Relaxed structures: Pm-3m Pd3Sn(111) on P-3m1 Ho2O2Se(0001)

3 cells of Pd3Sn(111) on 7 of Ho2O2Se(0001), with [11-2] along [5-4-10]; the film is strained by +2.5% and +2.5% in the plane and −2.0% along its normal. The learned potential PET-MAD placed the film on the substrate, for up to three pairs of terminations. DFT then relaxed up to 6 Å on each side of the interface, with the rest of the substrate held and the rest of the film rigid, and the same atoms of each slab alone.

The interface (42 Ho, 42 O, 45 Pd, 21 Se and 15 Sn atoms), relaxed in r2SCAN+rVV10:
165
Lattice="-1.8948 9.8459 0 -7.5793 -6.5639 0 0 0 43.2" pbc="T T F"
O -7.579 -4.376 6.595
O -5.684 -1.094 6.595
O -1.895 -1.094 6.595
O -7.579 2.188 6.595
O -3.79 2.188 6.595
O -5.684 5.47 6.595
O -1.895 5.47 6.595
Ho -7.581 -2.189 7.17
Ho -3.791 -2.189 7.17
Ho -5.686 1.093 7.17
Ho -1.896 1.093 7.17
Ho -7.581 4.375 7.17
Ho -3.791 4.375 7.17
Ho -1.896 7.657 7.17
Se -5.685 -3.28 9.17
Se -7.58 0.002 9.17
Se -3.79 0.002 9.17
Se -0.001 0.002 9.17
Se -5.685 3.284 9.17
Se -1.895 3.284 9.17
Se -3.79 6.566 9.17
Ho -7.583 -4.377 11.169
Ho -5.689 -1.096 11.169
Ho -1.899 -1.095 11.169
Ho -7.583 2.186 11.169
Ho -3.794 2.186 11.169
Ho -5.689 5.468 11.169
Ho -1.899 5.468 11.169
O -7.579 -2.188 11.751
O -3.79 -2.188 11.751
O -5.684 1.094 11.751
O -1.895 1.094 11.751
O -7.579 4.376 11.751
O -3.79 4.376 11.751
O -1.895 7.658 11.751
O -7.579 -4.376 13.443
O -5.684 -1.094 13.443
O -1.895 -1.094 13.443
O -7.579 2.188 13.443
O -3.79 2.188 13.443
O -5.684 5.47 13.443
O -1.895 5.47 13.443
Ho -7.579 -2.188 14.004
Ho -3.79 -2.188 14.004
Ho -5.684 1.094 14.004
Ho -1.895 1.094 14.004
Ho -7.579 4.376 14.004
Ho -3.79 4.376 14.004
Ho -1.895 7.658 14.004
Se -5.684 -3.282 15.969
Se -7.579 0 15.969
Se -3.79 0 15.969
Se 0 0 15.969
Se -5.684 3.282 15.969
Se -1.895 3.282 15.969
Se -3.79 6.564 15.969
Ho -7.579 -4.376 17.934
Ho -5.684 -1.094 17.934
Ho -1.895 -1.094 17.934
Ho -7.579 2.188 17.934
Ho -3.79 2.188 17.934
Ho -5.684 5.47 17.934
Ho -1.895 5.47 17.934
O -7.579 -2.188 18.495
O -3.79 -2.188 18.495
O -5.684 1.094 18.495
O -1.895 1.094 18.495
O -7.579 4.376 18.495
O -3.79 4.376 18.495
O -1.895 7.658 18.495
O -7.579 -4.376 20.187
O -5.684 -1.094 20.187
O -1.895 -1.094 20.187
O -7.579 2.188 20.187
O -3.79 2.188 20.187
O -5.684 5.47 20.187
O -1.895 5.47 20.187
Ho -7.582 -2.188 20.742
Ho -3.789 -2.191 20.742
Ho -5.683 1.096 20.742
Ho -1.889 1.094 20.749
Ho -7.582 4.37 20.749
Ho -3.789 4.375 20.748
Ho -1.898 7.662 20.749
Se -5.697 -3.282 22.72
Se -7.573 0.007 22.72
Se -3.785 -0.014 22.721
Se -5.683 3.265 22.71
Se -1.884 3.289 22.712
Se -3.803 6.568 22.711
Se -1.895 9.844 22.732
Ho -7.579 -4.36 24.726
Ho -5.684 -1.098 24.652
Ho -1.91 -1.107 24.723
Ho -7.562 2.175 24.724
Ho -3.762 2.159 24.654
Ho -5.722 5.452 24.65
Ho -1.89 5.505 24.654
O -7.611 -2.154 25.213
O -3.802 -2.239 25.218
O -5.64 1.096 25.211
O -1.877 1.122 25.187
O -7.559 4.341 25.185
O -3.794 4.372 25.213
O -1.931 7.654 25.187
Pd -3.788 -3.203 27.426
Pd -8.447 -1.694 27.429
Pd -4.797 1.584 27.424
Pd -1.955 2.128 27.439
Pd -6.637 3.892 27.439
Pd -2.754 7.068 27.427
Sn -3.781 4.367 27.455
Pd -6.649 -3.877 27.615
Pd -2.798 -0.564 27.626
Pd -7.588 1.133 27.627
Sn -1.895 9.838 27.719
Sn -5.684 -1.104 27.81
Sn -6.281 2.245 29.746
Pd -3.51 2.722 29.687
Sn -0.699 3.26 29.744
Pd -5.35 4.949 29.689
Pd -2.502 5.43 29.685
Sn -4.368 7.587 29.744
Pd -5.331 -2.781 29.811
Pd -7.31 -0.571 29.815
Pd -4.412 0.041 29.812
Pd -1.591 0.576 29.812
Pd -8.168 4.358 29.808
Pd -1.607 8.167 29.808
Pd -7.891 -4.933 32.008
Pd -6.944 -2.198 32.008
Pd -4.101 -1.651 32.008
Sn -8.838 -0.01 32.008
Pd -5.996 0.537 32.008
Sn -3.154 1.084 32.008
Pd -7.891 2.725 32.008
Pd -5.049 3.272 32.008
Pd -2.207 3.819 32.008
Sn -6.944 5.46 32.008
Pd -4.101 6.006 32.008
Pd -3.154 8.742 32.008
Pd -6.639 -3.836 34.245
Pd -8.52 -1.656 34.239
Pd -2.836 -0.562 34.239
Pd -7.575 1.091 34.241
Pd -4.745 1.634 34.245
Pd -1.891 2.185 34.241
Pd -6.626 3.814 34.239
Pd -5.68 6.561 34.241
Pd -2.85 7.103 34.245
Sn -5.676 -1.107 34.26
Sn -9.465 3.269 34.26
Sn -3.781 4.363 34.26
Pd -5.362 -2.74 36.449
Pd -7.245 -0.563 36.441
Pd -4.422 -0.015 36.445
Pd -1.561 0.531 36.441
Pd -9.152 1.636 36.449
Pd -3.467 2.73 36.449
Pd -8.211 4.361 36.445
Pd -5.351 4.907 36.441
Pd -2.527 5.455 36.445
Sn -6.319 2.177 36.507
Sn -0.635 3.271 36.507
Sn -4.425 7.647 36.507

The strained slab of Pm-3m Pd3Sn(111) alone (45 Pd and 15 Sn atoms), relaxed in r2SCAN+rVV10:
60
Lattice="-1.8948 9.8459 0 -7.5793 -6.5639 0 0 0 22.4" pbc="T T F"
Sn -5.678 -1.117 6.74
Sn -9.467 3.259 6.74
Sn -3.783 4.353 6.74
Pd -6.627 -3.851 6.754
Pd -2.84 -0.566 6.765
Pd -7.578 1.069 6.765
Pd -4.732 1.619 6.754
Pd -1.894 2.163 6.765
Pd -6.63 3.81 6.765
Pd -0.945 4.904 6.765
Pd -5.684 6.539 6.765
Pd -2.837 7.089 6.754
Sn -8.203 -3.306 8.941
Sn -6.308 2.164 8.941
Sn -4.413 7.634 8.941
Pd -5.368 -2.757 8.969
Pd -7.257 -0.57 8.971
Pd -4.42 -0.02 8.969
Pd -1.573 0.524 8.971
Pd -3.473 2.712 8.969
Pd -8.21 4.356 8.969
Pd -5.363 4.9 8.971
Pd -2.525 5.45 8.969
Pd -1.578 8.182 8.969
Pd -6.945 -2.21 11.2
Pd -4.103 -1.663 11.2
Pd -5.998 0.525 11.2
Sn -3.155 1.072 11.2
Pd -0.313 1.619 11.2
Pd -7.892 2.713 11.2
Pd -5.05 3.26 11.2
Pd -2.208 3.807 11.2
Sn -6.945 5.448 11.2
Pd -4.103 5.995 11.2
Sn -1.26 6.542 11.2
Pd -3.155 8.73 11.2
Pd -6.641 -3.848 13.437
Pd -2.837 -0.574 13.431
Pd -7.577 1.079 13.433
Pd -4.746 1.622 13.437
Pd -1.892 2.173 13.433
Pd -6.627 3.802 13.431
Pd -0.942 4.896 13.431
Pd -5.682 6.549 13.433
Pd -2.851 7.091 13.437
Sn -5.677 -1.119 13.451
Sn -9.466 3.257 13.451
Sn -3.782 4.351 13.451
Pd -5.364 -2.751 15.641
Pd -7.247 -0.575 15.632
Pd -4.423 -0.027 15.637
Pd -1.562 0.519 15.632
Pd -9.153 1.625 15.641
Pd -3.469 2.719 15.641
Pd -8.213 4.349 15.637
Pd -5.352 4.895 15.632
Pd -2.528 5.443 15.637
Sn -6.321 2.165 15.699
Sn -0.636 3.259 15.699
Sn -4.426 7.635 15.699
